Relaxed surfaces of HfGd7V7SiO32 (Cm)

Miller indices refer to the conventional cell with roughly a = 14.3 Å, b = 14.3 Å, c = 9.5 Å, beta = 138.7°. A slab's termination, or an adsorbate's site, needn't be the most stable one. Unless it was free, the lattice is the bulk crystal's, which may come from another functional.

A (010) slab (14 Gd, 2 Hf, 64 O, 2 Si and 14 V atoms, net moment 14 μB), relaxed in r2SCAN with the first 40 atoms held:
96
Lattice="9.5046 0 0 -1.1727 9.4422 0 0 0 28.859" pbc="T T F"
Gd 9.404 0.028 12.727
O 2.3 0.7 12.727
O 7.39 1.219 12.727
Si 5.751 1.251 12.727
O 0.406 2.438 12.727
V 2.101 2.375 12.727
O 5.415 2.883 12.727
Gd 7.854 3.527 12.727
Hf 4.213 4.6 12.727
O 6.377 5.306 12.727
O 2.292 5.674 12.727
V 0.559 5.854 12.727
O 4.518 7.021 12.727
V 6.21 7.02 12.727
O 0.27 7.54 12.727
Gd 2.606 8.335 12.727
O 5.084 0.455 13.987
O 2.888 3.222 14
O -0.211 5.089 14.039
O 6.936 7.848 14.028
O 4.509 5.072 14.82
O 7.568 3.209 15.01
O 2.242 7.896 14.965
O 0.301 0.362 15.058
Gd 4.785 0.034 16.206
V 5.19 5.877 16.201
O 4.94 7.552 16.25
O 7.126 0.69 16.295
O 2.716 1.114 16.307
O 5.15 2.44 16.305
V 6.857 2.378 16.303
O 0.774 2.831 16.335
Gd 3.113 3.522 16.281
O 1.788 5.411 16.29
O 6.882 5.835 16.278
V 1.518 7.099 16.282
O -0.188 7.161 16.28
Gd 7.279 8.243 16.304
V 1.025 1.155 16.384
Gd -0.553 4.756 16.379
O 7.631 3.271 7.839
O 0.317 0.341 7.88
O 2.31 7.982 7.89
O 4.474 5.097 8.033
O 7.095 0.683 8.976
O 5.143 2.427 8.992
V 6.875 2.406 9.036
O 1.764 5.402 9.017
O -0.2 7.126 8.984
V 1.04 1.179 9.106
O 2.768 1.176 9.086
O 0.828 2.896 9.053
O 6.926 5.89 9.131
V 1.54 7.125 9.071
Gd 3.153 3.571 9.233
Gd -0.573 4.726 9.192
O 4.981 7.605 9.18
Gd 7.327 8.303 9.206
Gd 4.772 0.035 9.3
V 5.214 5.907 9.265
O 7.557 3.182 10.418
O 0.313 0.381 10.471
O 2.205 7.885 10.473
O 4.516 5.076 10.667
O -0.225 5.077 11.419
O 6.946 7.851 11.429
O 5.081 0.454 11.469
O 2.89 3.229 11.457
O 4.457 5.075 17.532
O 7.577 3.183 17.624
O 2.246 7.936 17.569
O 0.323 0.315 17.738
O 5.085 0.416 18.524
O -0.189 5.178 18.539
O 2.73 3.075 18.582
O 7.023 7.912 18.593
Hf 8.33 9.283 19.737
Gd 4.046 4.701 19.798
O 0.115 7.6 19.815
Gd 2.535 8.29 19.792
O 7.604 0.935 19.879
V 5.863 1.146 19.887
Gd 8.007 3.68 19.87
Si 0.426 5.955 19.868
O 2.085 5.978 19.904
O 0.296 2.188 20.007
V 2.025 2.288 19.961
O 5.639 2.871 19.99
O 6.453 5.44 20.011
V 6.292 7.136 19.984
O 4.575 7.162 20.032
O 2.143 0.534 20.053
O -0.289 5.105 21.024
O 5.063 0.334 21.091
O 2.767 3.172 21.141
O 7.191 8.06 21.091

A (20-1) slab (14 Gd, 2 Hf, 64 O, 2 Si and 14 V atoms, net moment 14 μB), relaxed in r2SCAN with the first 40 atoms held:
96
Lattice="9.5122 0 0 -1.177 9.4391 0 0 0 28.9066" pbc="T T F"
O 2.659 1.108 12.509
Si 1.028 1.165 12.483
O 0.771 2.776 12.509
Gd 4.662 0.024 12.564
O 7.062 0.673 12.551
V 6.816 2.349 12.567
O 5.117 2.415 12.582
Gd 3.062 3.468 12.565
Gd -0.553 4.629 12.564
O 1.763 5.376 12.582
O 6.89 5.821 12.6
O -0.206 7.091 12.551
V 1.488 7.055 12.567
O 4.924 7.557 12.6
Gd 7.313 8.281 12.554
V 5.19 5.878 12.671
O 0.326 0.369 13.733
O 7.542 3.159 13.885
O 2.201 7.875 13.885
O 4.52 5.119 14.09
O 5.069 0.419 14.832
O -0.212 5.082 14.832
O 6.952 7.873 14.817
O 2.877 3.258 14.868
Gd 0.035 0.04 16.032
O 2.382 0.733 16.134
O 7.459 1.196 16.112
V 5.754 1.268 16.129
V 2.137 2.42 16.137
O 0.433 2.455 16.134
Gd 7.893 3.569 16.13
V 0.547 5.867 16.129
V 6.242 7.068 16.129
O 0.264 7.549 16.112
Gd 2.565 8.274 16.13
O 5.417 2.973 16.151
Hf 4.212 4.77 16.241
O 6.43 5.36 16.159
O 2.28 5.743 16.151
O 4.523 7.044 16.159
O 5.106 0.346 7.71
O 2.815 3.188 7.659
O -0.288 5.11 7.71
O 7.184 8.136 7.764
O 2.18 0.583 8.81
O 0.309 2.236 8.81
O 5.655 2.895 8.821
O 6.559 5.476 8.843
O 2.173 5.97 8.821
O 4.622 7.186 8.843
V 5.861 1.165 8.928
V 2.067 2.341 8.854
V 0.431 5.96 8.928
V 6.35 7.191 8.876
O 7.613 1.041 8.987
O 0.091 7.683 8.987
Gd 7.941 3.58 9.058
Gd 4.174 4.726 9.103
Gd 2.57 8.323 9.058
Hf 0.01 0.012 9.22
O 2.766 3.133 10.203
O 5.066 0.439 10.267
O -0.191 5.082 10.267
O 7.056 7.99 10.254
O 0.362 0.41 11.148
O 7.53 3.181 11.228
O 2.225 7.866 11.228
O 4.461 5.051 11.318
O 5.094 0.396 17.416
O 2.914 3.3 17.391
O -0.237 5.104 17.416
O 6.992 7.917 17.368
O 4.57 5.175 18.173
O 0.33 0.373 18.309
O 7.547 3.122 18.362
O 2.164 7.875 18.362
Si 5.21 5.9 19.573
O 6.851 5.87 19.593
O 4.978 7.524 19.593
Gd 7.279 8.243 19.626
V 1.025 1.16 19.708
Gd 3.183 3.604 19.687
Gd 8.815 4.71 19.677
Gd 3.583 9.33 19.677
O 2.752 1.127 19.773
O 5.121 2.329 19.768
V 6.838 2.341 19.755
O 0.778 2.871 19.773
O 1.677 5.37 19.768
V 1.477 7.075 19.755
O 7.067 0.628 19.861
O -0.251 7.09 19.861
O 4.456 5.046 20.691
O 0.274 0.31 20.915
O 7.55 3.224 20.964
O 2.265 7.891 20.964
